Relaxed structures: Fd-3m Si(100) on Pnma YScO3(001)

6 cells of Si(100) on 2 of YScO3(001), with [011] along [010]; the film is strained by +2.7% and −0.8% in the plane and −0.8% along its normal. The learned potential PET-MAD placed the film on the substrate, for up to three pairs of terminations. DFT then relaxed up to 6 Å on each side of the interface, with the rest of the substrate held and the rest of the film rigid, and the same atoms of each slab alone.

The interface (H12O84Sc28Si102Y28), relaxed in r2SCAN+rVV10:
254
Lattice="0 7.8883 0 -11.4296 0 0 0 0 56" pbc="T T F"
O -9.337 0.181 6.87
O -3.622 0.181 6.87
O -9.34 3.762 6.867
O -3.625 3.762 6.867
O -11.103 5.915 7.136
O -5.389 5.915 7.136
Y -8.353 1.974 7.607
Y -2.638 1.974 7.607
Y -8.82 5.918 7.639
Y -3.105 5.918 7.639
Sc -11.206 3.983 7.651
Sc -5.491 3.983 7.651
Sc -11.205 7.848 7.657
Sc -5.49 7.848 7.657
O -6.083 1.972 7.903
O -0.369 1.972 7.903
O -7.368 4.486 8.724
O -1.653 4.486 8.724
O -7.363 7.343 8.726
O -1.648 7.343 8.726
O -10.348 4.363 9.414
O -4.633 4.363 9.414
O -10.343 7.458 9.414
O -4.629 7.458 9.414
O -8.898 1.971 9.682
O -3.183 1.971 9.682
Y -6.072 5.912 10.192
Y -0.357 5.912 10.192
Sc -8.53 3.961 10.359
Sc -2.815 3.961 10.359
Sc -8.528 7.87 10.359
Sc -2.813 7.87 10.359
Y -11.048 1.973 10.469
Y -5.333 1.973 10.469
O -8.233 5.916 11.06
O -2.518 5.916 11.06
O -6.818 0.572 11.399
O -1.103 0.572 11.399
O -6.818 3.376 11.398
O -1.103 3.376 11.398
O -9.674 0.532 12.031
O -3.959 0.532 12.031
O -9.674 3.413 12.031
O -3.959 3.413 12.031
O -11.104 5.916 12.354
O -5.389 5.916 12.354
Y -8.208 1.972 12.954
Y -2.494 1.972 12.954
Sc -5.715 0 13.056
Sc 0 0 13.056
Sc -5.715 3.944 13.056
Sc 0 3.944 13.056
Y -8.936 5.916 13.159
Y -3.221 5.916 13.159
O -6.041 1.972 13.758
O -0.326 1.972 13.758
O -7.471 4.476 14.082
O -1.756 4.476 14.082
O -7.471 7.357 14.082
O -1.756 7.357 14.082
O -10.328 4.476 14.739
O -4.613 4.476 14.739
O -10.328 7.357 14.739
O -4.613 7.357 14.739
O -8.898 1.972 15.063
O -3.183 1.972 15.063
Y -6.079 5.916 15.662
Y -0.364 5.916 15.662
Sc -8.572 0 15.765
Sc -2.857 0 15.765
Sc -8.572 3.944 15.765
Sc -2.857 3.944 15.765
Y -11.066 1.972 15.867
Y -5.351 1.972 15.867
O -8.246 5.916 16.467
O -2.531 5.916 16.467
O -6.816 0.532 16.79
O -1.102 0.532 16.79
O -6.816 3.413 16.79
O -1.102 3.413 16.79
O -9.674 0.532 17.448
O -3.959 0.532 17.448
O -9.674 3.413 17.448
O -3.959 3.413 17.448
O -11.104 5.916 17.771
O -5.389 5.916 17.771
Y -8.208 1.972 18.371
Y -2.494 1.972 18.371
Sc -5.715 0 18.473
Sc 0 0 18.473
Sc -5.715 3.944 18.473
Sc 0 3.944 18.473
Y -8.936 5.916 18.576
Y -3.221 5.916 18.576
O -6.041 1.972 19.175
O -0.326 1.972 19.175
O -7.471 4.476 19.498
O -1.756 4.476 19.498
O -7.471 7.357 19.498
O -1.756 7.357 19.498
O -10.263 4.517 20.088
O -10.263 7.316 20.088
O -4.609 4.449 20.185
O -4.609 7.383 20.185
O -8.884 1.972 20.5
O -3.158 1.972 20.536
Sc -8.594 3.965 21.132
Y -6.052 5.916 21.109
Y -0.364 5.916 21.101
Sc -8.593 7.867 21.132
Sc -2.821 0.013 21.225
Sc -2.821 3.931 21.225
Y -11.072 1.972 21.273
Y -5.339 1.972 21.299
O -0.891 0.215 21.943
O -0.892 3.729 21.943
O -8.239 5.916 21.9
O -2.578 5.916 21.89
O -6.792 0.477 22.169
O -6.793 3.467 22.169
O -9.716 0.552 22.816
O -9.718 3.387 22.813
O -3.87 0.47 23.012
O -3.87 3.476 23.012
O -5.466 5.917 23.283
O -10.991 5.915 23.351
Y -8.131 1.972 23.55
Sc -0.092 0.093 23.749
Sc -0.091 3.85 23.748
Y -8.881 5.92 23.943
Sc -5.761 0.016 23.954
Sc -5.763 3.93 23.954
Y -3.214 5.915 23.984
O -0.788 1.972 24.059
O -5.853 1.973 24.32
Y -2.979 1.974 24.437
O -7.861 4.048 24.79
O -7.858 7.788 24.792
O -1.712 4.407 24.896
O -1.712 7.423 24.896
Si -8.305 0.681 26.288
Si -8.306 3.265 26.286
Si -4.627 4.662 26.415
Si -4.626 7.171 26.415
Si -1.071 4.73 26.464
Si -1.071 7.101 26.465
Si -10.387 0.008 27.298
Si -10.387 3.935 27.299
Si -6.514 3.949 27.662
Si -6.513 7.884 27.663
Si -2.842 4.041 27.803
Si -2.842 7.792 27.803
Si -10.445 1.972 28.74
Si -10.374 5.916 28.72
Si -6.487 1.972 28.979
Si -2.783 1.972 28.964
Si -6.702 5.916 28.973
Si -2.805 5.917 29.208
Si -8.522 1.972 30.211
Si -0.842 1.972 30.284
Si -8.587 5.916 30.313
Si -0.778 5.916 30.313
Si -4.646 1.972 30.369
Si -4.796 5.916 30.37
Si -8.51 0 31.639
Si -4.7 0 31.639
Si -0.891 0 31.639
Si -8.51 3.944 31.639
Si -4.7 3.944 31.639
Si -0.891 3.944 31.639
Si -10.415 0 33.01
Si -6.605 0 33.01
Si -2.796 0 33.01
Si -10.415 3.944 33.01
Si -6.605 3.944 33.01
Si -2.796 3.944 33.01
Si -10.415 1.972 34.333
Si -6.605 1.972 34.333
Si -2.795 1.972 34.333
Si -10.415 5.916 34.333
Si -6.605 5.916 34.333
Si -2.795 5.916 34.333
Si -8.51 1.972 35.704
Si -4.701 1.972 35.704
Si -0.891 1.972 35.704
Si -8.51 5.917 35.704
Si -4.701 5.917 35.704
Si -0.891 5.917 35.704
Si -8.51 0 37.027
Si -4.7 0 37.027
Si -0.891 0 37.027
Si -8.51 3.944 37.027
Si -4.7 3.944 37.027
Si -0.891 3.944 37.027
Si -10.415 0 38.398
Si -6.605 0 38.398
Si -2.796 0 38.398
Si -10.415 3.944 38.398
Si -6.605 3.944 38.398
Si -2.796 3.944 38.398
Si -10.415 1.972 39.721
Si -6.605 1.972 39.721
Si -2.795 1.972 39.721
Si -10.415 5.916 39.721
Si -6.605 5.916 39.721
Si -2.795 5.916 39.721
Si -8.51 1.972 41.092
Si -4.701 1.972 41.092
Si -0.891 1.972 41.092
Si -8.51 5.917 41.092
Si -4.701 5.917 41.092
Si -0.891 5.917 41.092
Si -8.51 0 42.415
Si -4.7 0 42.415
Si -0.891 0 42.415
Si -8.51 3.944 42.415
Si -4.7 3.944 42.415
Si -0.891 3.944 42.415
Si -10.416 0.004 43.782
Si -6.606 0.004 43.782
Si -2.796 0.004 43.782
Si -10.416 3.949 43.782
Si -6.606 3.949 43.782
Si -2.796 3.949 43.782
Si -10.388 1.977 45.105
Si -6.578 1.977 45.105
Si -2.768 1.977 45.105
Si -10.388 5.921 45.105
Si -6.578 5.921 45.105
Si -2.768 5.921 45.105
Si -8.48 1.981 46.475
Si -4.67 1.981 46.475
Si -0.86 1.981 46.475
Si -8.48 5.925 46.475
Si -4.67 5.925 46.475
Si -0.86 5.925 46.475
Si -8.799 0.008 47.73
Si -4.989 0.008 47.73
Si -1.179 0.008 47.73
Si -8.799 3.952 47.73
Si -4.989 3.952 47.73
Si -1.179 3.952 47.73
H -10.273 0.011 47.922
H -6.464 0.011 47.922
H -2.654 0.011 47.922
H -10.273 3.955 47.922
H -6.464 3.955 47.922
H -2.654 3.955 47.922
H -8.272 0.006 49.118
H -4.463 0.006 49.118
H -0.653 0.006 49.118
H -8.272 3.95 49.118
H -4.463 3.95 49.118
H -0.653 3.95 49.118

The strained slab of Fd-3m Si(100) alone (H12Si102), relaxed in r2SCAN+rVV10:
114
Lattice="0 7.8883 0 -11.4296 0 0 0 0 38.4" pbc="T T F"
Si -8.504 4.554 7.698
Si -0.824 4.553 7.692
Si -4.665 7.203 7.67
Si -4.663 4.955 8.388
Si -8.442 6.777 8.401
Si -0.887 6.775 8.405
Si -6.67 4.039 9.126
Si -2.657 4.039 9.126
Si -10.38 4.082 9.105
Si -6.465 7.779 9.116
Si -2.865 7.779 9.115
Si -10.379 7.797 9.199
Si -10.38 2.016 10.381
Si -6.574 1.967 10.371
Si -2.755 1.967 10.371
Si -6.571 5.909 10.625
Si -2.76 5.908 10.625
Si -10.379 5.847 10.654
Si -8.475 1.963 11.811
Si -4.665 1.972 11.802
Si -0.854 1.964 11.812
Si -8.469 5.91 11.978
Si -4.665 5.928 11.967
Si -0.86 5.909 11.977
Si -8.475 3.941 13.225
Si -4.665 3.941 13.225
Si -0.855 3.941 13.225
Si -8.475 7.886 13.225
Si -4.665 7.886 13.225
Si -0.855 7.886 13.225
Si -10.38 3.942 14.596
Si -6.57 3.942 14.596
Si -2.76 3.942 14.596
Si -10.38 7.886 14.596
Si -6.57 7.886 14.596
Si -2.76 7.886 14.596
Si -10.38 1.969 15.919
Si -6.57 1.969 15.919
Si -2.76 1.969 15.919
Si -10.38 5.913 15.919
Si -6.57 5.913 15.919
Si -2.76 5.913 15.919
Si -8.475 1.97 17.29
Si -4.665 1.97 17.29
Si -0.855 1.97 17.29
Si -8.475 5.914 17.29
Si -4.665 5.914 17.29
Si -0.855 5.914 17.29
Si -8.475 3.941 18.613
Si -4.665 3.941 18.613
Si -0.855 3.941 18.613
Si -8.475 7.886 18.613
Si -4.665 7.886 18.613
Si -0.855 7.886 18.613
Si -10.38 3.942 19.984
Si -6.57 3.942 19.984
Si -2.76 3.942 19.984
Si -10.38 7.886 19.984
Si -6.57 7.886 19.984
Si -2.76 7.886 19.984
Si -10.38 1.969 21.308
Si -6.57 1.969 21.308
Si -2.76 1.969 21.308
Si -10.38 5.913 21.308
Si -6.57 5.913 21.308
Si -2.76 5.913 21.308
Si -8.475 1.97 22.678
Si -4.665 1.97 22.678
Si -0.855 1.97 22.678
Si -8.475 5.914 22.678
Si -4.665 5.914 22.678
Si -0.855 5.914 22.678
Si -8.475 3.941 24.002
Si -4.665 3.941 24.002
Si -0.855 3.941 24.002
Si -8.475 7.886 24.002
Si -4.665 7.886 24.002
Si -0.855 7.886 24.002
Si -10.38 0.001 25.369
Si -6.57 0.001 25.369
Si -2.761 0.001 25.369
Si -10.38 3.946 25.369
Si -6.57 3.946 25.369
Si -2.761 3.946 25.369
Si -10.353 1.974 26.691
Si -6.543 1.974 26.691
Si -2.733 1.974 26.691
Si -10.353 5.918 26.691
Si -6.543 5.918 26.691
Si -2.733 5.918 26.691
Si -8.444 1.978 28.061
Si -4.634 1.978 28.061
Si -0.824 1.978 28.061
Si -8.444 5.922 28.061
Si -4.634 5.922 28.061
Si -0.824 5.922 28.061
Si -8.764 0.005 29.316
Si -4.954 0.005 29.316
Si -1.144 0.005 29.316
Si -8.764 3.949 29.316
Si -4.954 3.949 29.316
Si -1.144 3.949 29.316
H -10.238 0.008 29.508
H -6.428 0.008 29.508
H -2.618 0.008 29.508
H -10.238 3.952 29.508
H -6.428 3.952 29.508
H -2.618 3.952 29.508
H -8.237 0.003 30.704
H -4.427 0.003 30.704
H -0.617 0.003 30.704
H -8.237 3.947 30.704
H -4.427 3.947 30.704
H -0.617 3.947 30.704
